Relaxed point defects in NaGeInSe4 (I-4)

Each is one defect in a periodic cell, named by the atoms that it adds and removes. Nearby atoms may have rearranged, and its site needn't be the most stable one. Unless it was free, the lattice is the bulk crystal's, which may come from another functional.

One Se vacancy (Ge8In8Na8Se31, charge -2), relaxed in r2SCAN+rVV10:
55
Lattice="6.49 6.49 -9.1463 6.49 -6.49 -9.1463 -6.49 6.49 -9.1463" pbc="T T T"
Se 5.038 7.686 -24.3
Na 3.289 3.287 -22.34
Se 5.257 5.169 -21.373
In 3.16 6.478 -20.415
Se 4.654 2.008 -19.763
Se 8.308 4.482 -19.754
Se 1.777 4.574 -19.391
Na 6.463 6.448 -18.586
Ge 9.707 3.244 -18.291
Ge 3.168 2.975 -17.981
Na -0.045 6.402 -17.941
Na 0.097 0.075 -17.716
Se 8.323 1.741 -17.092
Se 4.682 4.74 -17.068
Se 1.944 8.354 -16.906
In 0.144 3.094 -16.759
In 6.527 3.314 -16.05
In -0.052 9.749 -15.95
Se 1.303 5.222 -15.258
Se 1.433 -1.294 -15.016
Se 5.075 1.366 -15.032
Se 5.029 7.836 -15.007
Se 8.021 -1.376 -14.93
Se -1.522 7.902 -14.877
Na 3.182 3.436 -14.005
Ge 0.003 6.441 -13.771
Ge 6.524 0.019 -13.729
Ge -0.044 0.07 -13.731
Ge 6.464 6.468 -13.712
Na 3.209 9.735 -13.745
Se 5.172 -1.45 -12.466
Se 1.402 1.523 -12.52
Se 7.876 1.496 -12.482
Se 5.132 4.965 -12.47
Se -1.335 4.982 -12.45
Se 1.363 7.872 -12.416
In 3.25 0.001 -11.476
In -3.215 6.503 -11.455
In 3.305 6.469 -11.396
Se 1.831 4.51 -10.485
Se 4.759 1.826 -10.382
Se -1.873 2.014 -10.447
Se 4.756 -4.623 -10.339
Se -4.742 4.743 -10.259
Na -0.042 6.556 -9.503
Ge 3.245 3.158 -9.159
Ge -3.255 3.347 -9.077
Se 1.852 1.705 -7.93
Se 4.49 4.657 -7.834
Se -1.824 4.764 -7.836
Se 4.331 -1.811 -7.699
In 0.052 3.238 -6.826
Se 1.504 -1.279 -5.838
Na 3.395 -3.287 -4.876
Se 1.245 1.415 -3.203

One Se vacancy (Ge8In8Na8Se31, charge -1, atomic moments summing to 0.6 μB), relaxed in r2SCAN+rVV10:
55
Lattice="6.49 6.49 -9.1463 6.49 -6.49 -9.1463 -6.49 6.49 -9.1463" pbc="T T T"
Na 9.707 3.21 -22.787
Na 3.27 3.302 -22.415
Se 5.237 5.196 -21.457
In 3.177 6.574 -20.529
Se 8.326 4.525 -19.673
Se 4.534 1.957 -19.628
Se 1.742 4.659 -19.573
Se 1.714 11.156 -19.435
Na 6.376 6.385 -18.42
Ge 2.911 3.063 -18.098
Na -0.004 6.466 -18.026
Na 0.073 0.037 -17.785
Se 8.36 1.758 -17.075
Se 4.455 4.631 -16.997
Se 1.957 8.332 -16.889
In 0.27 3.216 -16.498
In 6.428 3.235 -16.109
In -0.024 9.735 -15.921
Se -1.253 1.301 -15.224
Se 5.019 1.304 -15.062
Se 1.414 5.269 -15.133
Se 8.002 -1.381 -14.961
Se 1.501 -1.321 -15.006
Se 4.998 7.831 -15.034
Se -1.504 7.882 -14.86
Na 3.257 3.386 -13.905
Ge 6.512 0.008 -13.76
Ge 6.453 6.46 -13.779
Ge 0.058 0.066 -13.738
Ge -0.024 6.441 -13.694
Se 7.863 1.551 -12.578
Se 1.417 1.533 -12.478
Se 5.171 4.981 -12.462
Se 5.178 -1.433 -12.448
Se -1.363 4.94 -12.439
Se 1.314 7.863 -12.315
In -3.261 6.443 -11.456
In 3.276 0.026 -11.439
In 3.331 6.468 -11.382
Se 1.856 4.525 -10.46
Se 4.794 -4.6 -10.359
Se 4.779 1.875 -10.379
Se -1.841 2 -10.417
Na -0.033 6.537 -9.465
Ge 3.267 -3.247 -9.137
Ge 3.26 3.175 -9.127
Ge -3.26 3.325 -9.078
Se 1.871 1.702 -7.921
Se -1.837 4.756 -7.855
Se 4.511 4.651 -7.775
Se 4.485 -1.828 -7.719
In 0.038 3.227 -6.858
Se 1.405 -1.311 -5.989
Na 3.354 -3.271 -5.007
Se 1.278 1.387 -3.296

One Ge vacancy (Ge7In8Na8Se32, charge -4), relaxed in r2SCAN+rVV10:
55
Lattice="6.49 6.49 -9.1463 6.49 -6.49 -9.1463 -6.49 6.49 -9.1463" pbc="T T T"
Na 6.487 6.49 -26.159
Se 7.809 5.033 -23.994
Na 3.336 3.291 -22.854
Na 3.278 9.637 -22.897
Se 5.047 5.168 -21.751
In 3.148 6.342 -20.747
Se 4.416 8.542 -19.825
Se 4.647 1.916 -19.568
Se 1.622 4.505 -19.563
Se 1.593 11.238 -19.291
Ge 3.243 3.361 -18.304
Ge 3.113 9.713 -18.281
Na 6.491 0.01 -18.222
Se 4.749 4.907 -17.3
Se 8.433 1.874 -16.994
Se 1.947 8.09 -17.047
Se 2.056 2.068 -16.766
In 6.466 3.345 -16.15
In -0.131 3.358 -15.836
In 0.132 9.623 -15.835
Se 7.948 -1.351 -15.2
Se 5.03 1.351 -15.197
Se 5.035 7.846 -14.959
Se 1.447 5.25 -14.912
Se -1.444 7.729 -14.914
Se -1.319 1.458 -14.847
Ge 6.492 0.002 -13.893
Na 3.209 -3.148 -13.747
Na 3.155 3.2 -13.701
Ge -0.001 6.489 -13.542
Se 1.444 1.322 -12.603
Se 5.244 -1.434 -12.52
Se 7.738 1.434 -12.514
Se 5.129 5.032 -12.457
Se -1.351 5.011 -12.26
Se 1.35 7.966 -12.259
In 3.345 0.147 -11.602
In -3.324 6.457 -11.29
In 3.324 6.524 -11.287
Se 2.072 -2.05 -10.677
Na -0.001 0.003 -10.43
Se 4.863 1.997 -10.425
Se 1.838 4.581 -10.417
Se 4.898 -4.747 -10.144
Na 6.486 0.012 -9.227
Ge 3.242 3.131 -9.158
Ge 3.378 -3.219 -9.134
Se 1.743 1.577 -8.153
Se 4.545 -1.596 -7.904
Se -1.937 4.62 -7.854
Se 4.434 4.419 -7.618
In 0.025 3.144 -7.009
Se 1.452 -1.35 -5.812
Ge -0.001 0.004 -4.552
Se 1.364 1.462 -3.313

One Ge vacancy (Ge7In8Na8Se32, charge -3, atomic moments summing to 0.6 μB), relaxed in r2SCAN+rVV10:
55
Lattice="6.49 6.49 -9.1463 6.49 -6.49 -9.1463 -6.49 6.49 -9.1463" pbc="T T T"
Se 7.828 5.085 -23.936
Na 3.282 3.286 -22.858
Na 3.28 9.69 -22.883
Se 5.098 5.146 -21.811
In 3.184 6.396 -20.834
Se 4.417 8.529 -19.789
Se 4.644 1.935 -19.572
Se 1.688 4.561 -19.623
Se 1.584 11.237 -19.301
Ge 3.25 3.388 -18.318
Ge 3.091 9.723 -18.268
Na 6.492 0.008 -18.234
Se 4.74 4.921 -17.282
Na -0.002 0.001 -17.088
Se 8.441 1.873 -16.999
Se 1.901 8.155 -16.985
Se 2.042 2.067 -16.805
In 6.478 3.355 -16.15
In -0.08 3.321 -15.76
In 0.082 9.661 -15.761
Se 7.95 -1.353 -15.226
Se 5.027 1.356 -15.225
Se 5.03 7.83 -14.966
Se 1.45 5.246 -14.869
Se -1.447 7.736 -14.87
Se -1.337 1.407 -14.791
Ge 6.488 0.001 -13.937
Na 3.21 -3.2 -13.728
Na 3.207 3.202 -13.707
Ge 0 6.49 -13.502
Se 1.393 1.341 -12.663
Se 5.241 -1.44 -12.563
Se 7.74 1.439 -12.565
Se 5.146 5.022 -12.446
Se -1.354 5.012 -12.233
Se 1.352 7.968 -12.23
In 3.307 0.093 -11.685
In -3.333 6.474 -11.289
In 3.332 6.506 -11.288
Se 2.071 -2.037 -10.64
Se 4.799 1.937 -10.481
Na -0.001 0.002 -10.36
Se 1.841 4.558 -10.422
Se 4.903 -4.745 -10.156
Na 6.49 0.009 -9.212
Ge 3.237 3.104 -9.17
Ge 3.401 -3.229 -9.119
Se 1.75 1.568 -8.134
Se -1.945 4.621 -7.859
Se 4.594 -1.66 -7.84
Se 4.448 4.422 -7.656
In 0.012 3.135 -7.005
Se 1.458 -1.336 -5.822
Ge -0.001 0.002 -4.55
Se 1.345 1.469 -3.3

One interstitial Se atom (Ge8In8Na8Se33, charge -2), relaxed in r2SCAN+rVV10:
57
Lattice="6.49 6.49 -9.1463 6.49 -6.49 -9.1463 -6.49 6.49 -9.1463" pbc="T T T"
Se 4.896 7.946 -23.93
Se 7.338 4.111 -23.306
Na 3.736 3.445 -23.078
Se 4.967 5.363 -21.25
In 3.06 6.77 -20.146
Se 11.117 1.848 -19.622
Se 1.654 4.507 -19.638
Se 8.216 4.535 -19.597
Se 4.7 1.922 -19.521
Se 1.813 11.111 -19.517
Na 6.281 6.588 -18.673
Ge 9.641 3.161 -18.319
Ge 3.197 3.325 -18.343
Na -0.078 6.392 -17.996
Se 2.471 7.693 -17.63
Se 1.76 1.87 -17.13
Se 8.331 1.676 -17.047
Se 4.587 4.696 -16.981
In 0.162 9.609 -16.678
In -0.163 3.231 -15.968
In 6.485 3.188 -16.008
Se 1.445 -0.504 -15.595
Se -1.49 7.663 -15.318
Se 1.405 5.128 -15.123
Se 4.992 1.27 -15.034
Se 5.029 7.7 -14.959
Se 7.91 -1.338 -14.938
Ge -0.05 6.558 -13.892
Na 3.228 3.248 -13.836
Na 3.441 -3.313 -13.617
Ge 6.458 0.015 -13.648
Ge 0.022 0.075 -13.64
Ge 6.496 6.413 -13.643
Na -3.263 3.303 -13.311
Se 1.363 7.893 -12.516
Se 7.655 1.554 -12.352
Se -1.244 5.16 -12.42
Se 5.168 -1.445 -12.307
Se 1.438 1.503 -12.323
Se 5.149 4.959 -12.33
In 3.15 6.385 -11.404
In -3.243 6.527 -11.435
In 3.259 0.001 -11.282
Se -1.579 2.361 -10.831
Se 1.669 4.498 -10.422
Se 4.706 1.937 -10.249
Ge -3.071 3.216 -9.278
Ge 3.146 3.266 -9.028
Na -0.168 6.354 -8.994
Na 6.296 6.363 -9.027
Se 1.776 1.691 -7.904
Se 4.377 -1.842 -7.834
Se -2.052 4.561 -7.609
Se 4.287 4.742 -7.645
In 0 3.171 -6.751
Se 1.457 -1.436 -5.773
Se 1.363 1.475 -3.351

One interstitial Se atom (Ge8In8Na8Se33, charge -3, atomic moments summing to 0.6 μB), relaxed in r2SCAN+rVV10:
57
Lattice="6.49 6.49 -9.1463 6.49 -6.49 -9.1463 -6.49 6.49 -9.1463" pbc="T T T"
Na 6.285 6.462 -26.936
Se 4.979 7.979 -24.106
Se 7.823 3.722 -23.415
Na 3.668 3.39 -22.983
Se 4.955 5.301 -21.277
In 3.039 6.683 -20.161
Se 8.28 4.531 -19.665
Se 4.593 1.936 -19.598
Se 1.518 4.477 -19.566
Se 11.156 1.779 -19.531
Se 1.699 11.127 -19.436
Na 6.305 6.617 -18.865
Ge 9.674 3.201 -18.307
Ge 3.153 3.342 -18.341
Na -0.1 6.488 -18.026
Se 2.507 7.675 -17.645
Se 8.321 1.719 -17.065
Se 4.624 4.751 -17.086
Se 1.924 1.961 -16.864
In 0.192 9.59 -16.72
In 6.447 3.21 -16.061
In -0.105 3.368 -15.958
Se 1.606 -0.752 -15.555
Se -1.523 7.694 -15.246
Se 5.015 1.246 -15.083
Se 1.418 5.278 -15.066
Se 7.889 5.08 -14.958
Se 7.905 -1.369 -14.907
Se 4.943 7.782 -14.928
Na 3.18 3.212 -14.039
Ge 0.055 0.004 -13.755
Ge -0.107 6.597 -13.805
Ge 6.489 0.046 -13.657
Ge 6.426 6.436 -13.69
Na -3.235 3.25 -13.521
Na 3.653 -3.513 -13.007
Se 1.404 1.58 -12.415
Se 7.712 1.578 -12.391
Se 5.074 4.937 -12.433
Se -1.312 5.12 -12.417
Se 1.231 7.868 -12.272
Se 5.199 -1.317 -12.229
In 3.145 6.342 -11.368
In -3.335 6.464 -11.426
In 3.212 0.117 -11.35
Se -1.676 2.333 -10.966
Se 1.673 4.485 -10.361
Se 4.686 1.968 -10.223
Ge -3.103 3.203 -9.355
Na -0.15 6.441 -9.201
Ge 3.147 3.266 -8.956
Se 1.721 1.674 -7.915
Se 4.385 -1.763 -7.842
Se -1.965 4.609 -7.814
Se 4.226 4.729 -7.522
In -0.045 3.197 -6.787
Se 1.306 1.453 -3.365

One interstitial Na atom (Ge8In8Na9Se32, charge +1), relaxed in r2SCAN+rVV10:
57
Lattice="6.49 6.49 -9.1463 6.49 -6.49 -9.1463 -6.49 6.49 -9.1463" pbc="T T T"
Se 4.934 7.883 -24.171
Ge 6.391 6.501 -22.963
Na 3.259 9.693 -22.566
Se 4.877 5.012 -21.906
Na 6.487 3.242 -20.521
In 3.2 6.421 -20.507
Se 1.826 10.974 -19.73
Se 1.824 4.424 -19.576
Se 4.683 1.606 -19.228
Ge 3.241 9.666 -18.363
Ge 3.224 3.144 -18.174
Na 6.587 -0.15 -17.881
Se 1.897 8.217 -17.078
Se 1.849 1.701 -16.94
Se 8.428 1.847 -16.939
Se 4.557 4.641 -16.941
In -0.002 9.734 -16.13
In -0.001 3.244 -15.976
In 6.491 3.243 -15.872
Se 1.388 -1.291 -15.094
Se 7.856 -1.214 -15.118
Se 5.125 7.703 -15.116
Se -1.391 7.782 -15.088
Se 1.553 5.097 -15.026
Se 4.951 1.363 -14.924
Ge 0.098 6.476 -13.815
Ge 6.403 -0.016 -13.687
Na 3.231 3.285 -13.425
Se 1.611 7.964 -12.757
Se 5.086 -1.534 -12.441
Se 1.196 1.39 -12.408
Se -1.195 5.096 -12.406
Se 7.718 1.368 -12.297
Se 5.262 5.116 -12.3
In 3.217 0.024 -11.515
In -3.22 6.459 -11.516
In 3.292 6.554 -11.361
Se 4.661 2.003 -10.586
Se -1.755 1.854 -10.488
Se 1.752 4.635 -10.487
Se 4.665 -4.427 -10.433
Se 1.802 -1.613 -10.081
Na 6.461 -0.014 -9.378
Ge 3.247 3.311 -9.219
Ge 3.267 -3.147 -9.028
Na -0.095 0.151 -8.733
Se 4.591 4.76 -7.935
Se 4.644 -1.702 -7.797
Se 2.009 1.877 -7.807
Se -2.01 4.612 -7.808
In -0.001 3.245 -6.868
Se 1.54 -1.367 -5.781
Na 3.123 3.186 -5.07
Na -3.128 3.301 -5.073
Ge 0.087 0.011 -4.542
Se 1.4 1.529 -3.292
Na 0.029 0.013 -0.228

One interstitial Ge atom (Ge9In8Na8Se32, charge +4), relaxed in r2SCAN+rVV10:
57
Lattice="6.49 6.49 -9.1463 6.49 -6.49 -9.1463 -6.49 6.49 -9.1463" pbc="T T T"
Se 5.047 7.724 -24.214
Na 3.326 9.617 -22.765
Se 5.132 4.846 -21.792
Ge 6.492 3.244 -20.58
In 3.085 6.61 -20.296
Se 1.791 10.986 -19.673
Se 1.881 4.48 -19.598
Se 4.879 1.902 -19.361
Se 8.099 4.588 -19.356
Na 0.125 0.067 -18.355
Ge 9.649 3.114 -18.118
Ge 3.333 3.373 -18.12
Na 6.598 -0.156 -17.948
Se 1.951 8.2 -17.134
Se 2.019 1.809 -16.954
Se 8.381 1.719 -16.768
Se 4.6 4.768 -16.768
In 0 9.733 -16.292
In 0.003 3.243 -16.015
In 6.491 3.244 -15.71
Se 1.508 -1.339 -15.253
Se -1.509 7.83 -15.245
Se 7.9 -1.262 -15.052
Se 1.444 5.254 -15.068
Se 5.076 7.749 -15.051
Se 4.941 1.301 -14.887
Ge 0.103 -0.092 -13.89
Ge -0.102 6.577 -13.888
Ge 6.445 -0.043 -13.657
Na 3.163 3.36 -13.617
Se 1.362 8.133 -12.646
Se 5.151 -1.577 -12.361
Se 1.224 1.34 -12.401
Se -1.226 5.148 -12.399
Se 7.715 1.457 -12.348
Se 5.261 5.029 -12.346
In 3.342 0.111 -11.697
In -3.349 6.37 -11.7
In 3.401 6.371 -11.151
Se -1.689 1.922 -10.543
Se 4.694 1.989 -10.531
Se 1.689 4.568 -10.54
Se 4.61 -4.483 -10.449
Na 6.365 -0.068 -9.213
Ge -3.203 3.22 -9.224
Ge 3.2 3.264 -9.223
Na -0.112 0.156 -8.802
Se 4.538 4.773 -7.989
Se 4.475 -1.813 -7.806
Se 1.972 1.825 -7.824
Se -1.972 4.657 -7.825
In 0.001 3.242 -6.856
Se 1.546 -1.301 -5.736
Na 3.102 3.143 -4.961
Na -3.104 3.35 -4.97
Ge 0.038 0.041 -4.508
Se 1.336 1.572 -3.211

One interstitial Ge atom (Ge9In8Na8Se32, charge +2), relaxed in r2SCAN+rVV10:
57
Lattice="6.49 6.49 -9.1463 6.49 -6.49 -9.1463 -6.49 6.49 -9.1463" pbc="T T T"
Se 5.155 7.717 -24.456
Se 7.877 4.828 -23.671
Se 4.852 5.367 -21.67
Ge 6.474 3.218 -21.575
In 3.017 6.758 -20.37
Se 1.818 4.524 -19.71
Se 4.82 1.875 -19.616
Se 8.179 4.603 -19.62
Se 1.817 11.076 -19.513
Na 0.056 0.082 -18.367
Ge 9.669 3.218 -18.36
Ge 3.329 3.282 -18.369
Na 6.479 -0.091 -18.03
Se 2.012 1.795 -17.089
Se 8.423 1.777 -16.996
Se 4.569 4.734 -17.014
Se 1.878 8.222 -17.012
In 0.007 3.248 -16.257
In -0.002 9.733 -16.119
In 6.49 3.253 -15.999
Se 1.344 5.264 -15.296
Se 4.991 1.335 -15.073
Se 7.914 -1.232 -15.032
Se 5.055 7.716 -15.008
Se -1.374 8.163 -14.481
Na 9.796 3.119 -14.007
Na 3.182 3.362 -13.991
Ge -0.011 0.104 -13.736
Ge 6.469 0.095 -13.716
Ge 0.019 6.37 -13.716
Ge 6.505 6.391 -13.699
Na 3.576 -3.385 -13.489
Na 9.388 -3.092 -13.491
Se 1.289 1.571 -12.451
Se 1.646 7.606 -12.514
Se 7.71 1.661 -12.447
Se 5.264 4.822 -12.432
Se -1.296 4.905 -12.446
Se 5.216 -1.35 -12.322
In 3.194 0.07 -11.491
In -3.198 6.415 -11.487
In 3.477 6.217 -11.194
Se 4.686 -4.533 -10.544
Se 4.656 1.919 -10.387
Se -1.778 1.98 -10.329
Se 1.759 4.52 -10.311
Na 6.429 -0.082 -9.296
Na 0.014 0.093 -8.953
Ge 3.227 3.191 -9.031
Ge -3.249 3.289 -9.031
Se 4.502 -1.78 -7.945
Se 4.589 4.737 -7.851
Se 1.987 1.774 -7.634
Se -1.997 4.691 -7.628
In -0.005 3.233 -6.767
Se 1.498 -1.328 -5.912
Se 1.275 1.352 -3.17

One interstitial Ge atom (Ge9In8Na8Se32, charge +3, atomic moments summing to 0.7 μB), relaxed in r2SCAN+rVV10:
57
Lattice="6.49 6.49 -9.1463 6.49 -6.49 -9.1463 -6.49 6.49 -9.1463" pbc="T T T"
Se 4.985 7.81 -24.2
Ge 6.502 6.472 -23.013
Se 4.979 4.951 -21.866
Ge 6.49 3.244 -20.607
In 3.188 6.511 -20.441
Se 1.842 11.033 -19.695
Se 1.861 4.465 -19.608
Se 4.807 1.793 -19.284
Se 8.172 4.695 -19.281
Ge 3.262 9.698 -18.365
Ge 9.712 3.182 -18.138
Ge 3.269 3.307 -18.138
Na 6.601 -0.183 -17.904
Se 1.925 8.22 -17.102
Se 1.949 1.757 -16.972
Se 8.4 1.761 -16.843
Se 4.581 4.728 -16.844
In 0 9.734 -16.215
In 0.001 3.245 -16.023
In 6.49 3.244 -15.782
Se 1.453 -1.316 -15.162
Se -1.453 7.809 -15.155
Se 7.872 -1.235 -15.07
Se 1.504 5.17 -15.05
Se 5.106 7.722 -15.069
Se 4.946 1.332 -14.913
Ge -0.013 6.507 -13.863
Ge 6.417 -0.02 -13.664
Na -3.204 3.205 -13.495
Na 3.203 3.282 -13.493
Se 1.51 8.026 -12.715
Se 5.12 -1.565 -12.399
Se 1.2 1.352 -12.38
Se -1.2 5.133 -12.379
Se 7.733 1.41 -12.321
Se 5.247 5.074 -12.32
In 3.238 -0.002 -11.574
In -3.239 6.487 -11.572
In 3.305 6.466 -11.29
Se 4.645 1.944 -10.553
Se 4.631 -4.467 -10.462
Se -1.715 1.907 -10.514
Se 1.713 4.584 -10.51
Na 6.441 -0.03 -9.31
Ge 3.224 3.276 -9.219
Na -0.116 0.185 -8.761
Se 4.563 4.753 -7.958
Se 4.544 -1.758 -7.825
Se 1.99 1.846 -7.806
Se -1.991 4.636 -7.806
In 0 3.242 -6.852
Se 1.542 -1.335 -5.765
Na 3.081 3.151 -5.031
Na -3.086 3.335 -5.037
Ge 0.07 0.017 -4.515
Se 1.367 1.559 -3.249
Na 0.048 0.029 -0.158

One interstitial Ge atom (Ge9In8Na8Se32, charge +1, atomic moments summing to 0.6 μB), relaxed in r2SCAN+rVV10:
57
Lattice="6.49 6.49 -9.1463 6.49 -6.49 -9.1463 -6.49 6.49 -9.1463" pbc="T T T"
Se 5.183 7.724 -24.508
Se 7.894 4.784 -23.699
Ge 6.479 3.22 -21.666
Se 4.861 5.38 -21.615
In 3.017 6.736 -20.286
Se 1.788 4.49 -19.676
Se 8.179 4.616 -19.65
Se 4.818 1.863 -19.649
Se 1.794 11.064 -19.485
Na 0.071 0.106 -18.36
Ge 3.335 3.241 -18.371
Ge 9.662 3.256 -18.36
Na 6.46 -0.102 -18.064
Se 2.068 1.742 -17.064
Se 8.41 1.778 -17.027
Se 4.581 4.725 -17.042
Se 1.888 8.186 -17.044
In 0.013 3.243 -16.361
In -0.007 9.736 -16.17
In 6.491 3.252 -16.021
Se 1.32 5.248 -15.357
Se 5.005 1.345 -15.052
Se 7.922 -1.24 -15.024
Se 5.049 7.722 -15.002
Se -1.406 8.218 -14.524
Na 9.833 3.103 -14.035
Na 3.149 3.388 -14.018
Ge 0.005 0.108 -13.743
Ge 6.489 0.1 -13.702
Ge -0.005 6.367 -13.733
Ge 6.485 6.384 -13.684
Na 3.562 -3.412 -13.434
Na 9.402 -3.07 -13.431
Se 1.639 7.596 -12.463
Se 1.317 1.604 -12.443
Se 7.746 1.647 -12.437
Se 5.231 4.837 -12.415
Se -1.328 4.869 -12.432
Se 5.215 -1.336 -12.315
In 3.2 0.099 -11.472
In -3.202 6.385 -11.469
In 3.476 6.248 -11.117
Se 4.718 -4.49 -10.511
Se 4.683 1.924 -10.355
Se -1.754 2.003 -10.34
Se 1.739 4.494 -10.336
Na 6.414 -0.109 -9.259
Na 0.032 0.099 -8.975
Ge 3.222 3.204 -9.035
Ge -3.242 3.279 -9.03
Se 4.448 -1.743 -7.905
Se 4.58 4.785 -7.897
Se 1.994 1.783 -7.623
Se -2.004 4.687 -7.613
In -0.005 3.233 -6.763
Se 1.483 -1.338 -5.895
Se 1.277 1.334 -3.162

One interstitial In atom (Ge8In9Na8Se32, charge +3), loosely relaxed in r2SCAN+rVV10:
57
Lattice="6.49 6.49 -9.1463 6.49 -6.49 -9.1463 -6.49 6.49 -9.1463" pbc="T T T"
Se 4.962 7.824 -24.184
Ge 6.489 6.461 -23.047
Na 3.278 9.681 -22.562
Se 4.972 4.903 -21.933
In 6.488 3.242 -20.573
In 3.235 6.446 -20.444
Se 1.873 11.014 -19.739
Se 1.898 4.425 -19.584
Se 4.817 1.732 -19.221
Se 8.162 4.753 -19.221
Ge 3.276 9.672 -18.394
Ge 9.708 3.234 -18.094
Ge 3.272 3.254 -18.094
Na 6.64 -0.185 -17.824
Se 1.922 8.201 -17.142
Se 1.916 1.722 -16.951
Se 8.406 1.795 -16.808
Se 4.575 4.693 -16.809
In 0.001 9.734 -16.276
In -0.002 3.243 -16.002
In 6.49 3.244 -15.722
Se 1.438 -1.314 -15.21
Se -1.438 7.807 -15.203
Se 7.858 -1.237 -15.072
Se 5.121 7.727 -15.07
Se 1.523 5.152 -15.039
Se 4.943 1.333 -14.866
Ge -0.002 6.515 -13.898
Ge 6.412 -0.04 -13.638
Na 3.207 3.296 -13.415
Se 1.517 8.072 -12.783
Se 5.107 -1.586 -12.385
Se 1.184 1.326 -12.402
Se -1.186 5.159 -12.401
Se 7.752 1.351 -12.278
Se 5.229 5.135 -12.281
In 3.216 -0.018 -11.573
In -3.218 6.502 -11.57
In 3.257 6.531 -11.295
Se 4.615 1.961 -10.595
Se -1.693 1.869 -10.526
Se 1.694 4.62 -10.523
Se 4.593 -4.426 -10.439
Na 6.438 -0.038 -9.408
Ge 3.214 3.302 -9.248
Na -0.149 0.184 -8.677
Se 4.57 4.773 -7.999
Se 4.573 -1.723 -7.806
Se 1.993 1.86 -7.832
Se -1.994 4.627 -7.834
In -0.001 3.245 -6.874
Se 1.547 -1.333 -5.721
Na 3.067 3.113 -5.103
Na -3.075 3.373 -5.106
Ge 0.078 0.039 -4.492
Se 1.381 1.581 -3.233
Na 0.053 0.039 -0.261

One interstitial In atom (Ge8In9Na8Se32, charge +1), relaxed in r2SCAN+rVV10:
57
Lattice="6.49 6.49 -9.1463 6.49 -6.49 -9.1463 -6.49 6.49 -9.1463" pbc="T T T"
Se 4.948 7.942 -24.269
Ge 6.309 6.605 -22.928
Se 4.612 5.311 -21.869
In 6.5 3.245 -21.469
In 3.001 6.708 -20.404
Se 1.77 4.562 -19.575
Se 1.892 11.082 -19.629
Se 4.794 1.881 -19.455
Se 8.186 4.603 -19.445
Ge 9.708 3.194 -18.258
Ge 3.273 3.293 -18.268
Na 6.503 -0.101 -18.032
Se 1.959 1.753 -17.061
Se 4.585 4.727 -16.952
Se 1.931 8.289 -16.989
Se 8.396 1.758 -16.944
In 0.003 3.242 -16.174
In 0.001 9.734 -16.012
In 6.488 3.243 -15.929
Se 1.546 5.032 -15.124
Se 1.341 -1.207 -15.036
Se 7.868 -1.212 -15.013
Se 4.938 1.36 -14.987
Se -1.341 7.699 -15.028
Se 5.107 7.7 -15.014
Ge 0.182 6.368 -13.784
Ge 6.378 0.038 -13.667
Na -3.212 3.244 -13.495
Na 3.213 3.243 -13.491
Se 1.883 7.66 -12.732
Se 5.074 -1.503 -12.425
Se 1.151 1.429 -12.337
Se 7.568 1.585 -12.323
Se 5.409 4.909 -12.321
Se -1.151 5.056 -12.339
In 3.135 -0.04 -11.493
In -3.138 6.524 -11.495
In 3.487 6.274 -11.248
Se 4.593 1.892 -10.479
Se 4.721 -4.56 -10.426
Se -1.776 1.953 -10.385
Se 1.773 4.539 -10.379
Na 6.426 0.025 -9.16
Na -6.43 6.459 -9.166
Ge 3.213 3.195 -9.088
Ge -3.217 3.292 -9.09
Na -0.022 0.103 -8.894
Se 4.532 -1.757 -7.904
Se 4.558 4.685 -7.841
Se 1.971 1.792 -7.667
Se -1.976 4.692 -7.664
In -0.001 3.243 -6.737
Se 1.548 -1.364 -5.842
Na 3.145 3.167 -4.997
Na -3.145 3.326 -5
Ge 0.108 -0.04 -4.523
Se 1.413 1.499 -3.281

One interstitial In atom (Ge8In9Na8Se32, charge +2, atomic moments summing to 0.7 μB), relaxed in r2SCAN+rVV10:
57
Lattice="6.49 6.49 -9.1463 6.49 -6.49 -9.1463 -6.49 6.49 -9.1463" pbc="T T T"
Se 4.939 7.868 -24.187
Ge 6.428 6.493 -23.02
Na 3.279 9.696 -22.554
Se 4.863 5 -21.968
In 6.49 3.245 -20.547
In 3.208 6.465 -20.487
Se 1.847 10.982 -19.738
Se 1.871 4.437 -19.584
Se 4.708 1.621 -19.168
Ge 3.263 9.671 -18.378
Ge 3.239 3.209 -18.123
Na 6.634 -0.181 -17.834
Se 1.912 8.207 -17.117
Se 1.877 1.707 -16.956
Se 8.415 1.824 -16.861
Se 4.567 4.664 -16.862
In 0 9.734 -16.22
In 0.002 3.243 -16.005
In 6.491 3.244 -15.777
Se 1.398 -1.299 -15.162
Se -1.401 7.79 -15.157
Se 7.86 -1.229 -15.085
Se 5.12 7.718 -15.083
Se 1.549 5.11 -15.039
Se 4.942 1.344 -14.892
Ge 0.059 6.484 -13.872
Ge 6.406 -0.029 -13.659
Na 3.207 3.28 -13.406
Se 1.624 7.976 -12.818
Se 5.102 -1.568 -12.411
Se 1.187 1.34 -12.4
Se -1.189 5.144 -12.4
Se 7.712 1.378 -12.283
Se 5.267 5.108 -12.285
In 3.231 0.003 -11.534
In -3.233 6.482 -11.533
In 3.282 6.512 -11.34
Se 4.64 1.995 -10.595
Se -1.714 1.875 -10.512
Se 1.712 4.614 -10.511
Se 4.62 -4.438 -10.44
Se 1.781 -1.623 -10.018
Na 6.448 -0.027 -9.404
Ge 3.223 3.304 -9.233
Ge 3.253 -3.211 -8.977
Na -0.145 0.18 -8.687
Se 4.577 4.767 -7.975
Se 4.618 -1.712 -7.811
Se 1.999 1.864 -7.815
Se -2 4.622 -7.816
In 0 3.244 -6.866
Se 1.548 -1.345 -5.747
Na 3.088 3.118 -5.106
Na -3.096 3.368 -5.109
Ge 0.083 0.026 -4.513
Se 1.385 1.564 -3.261
Na 0.043 0.026 -0.255
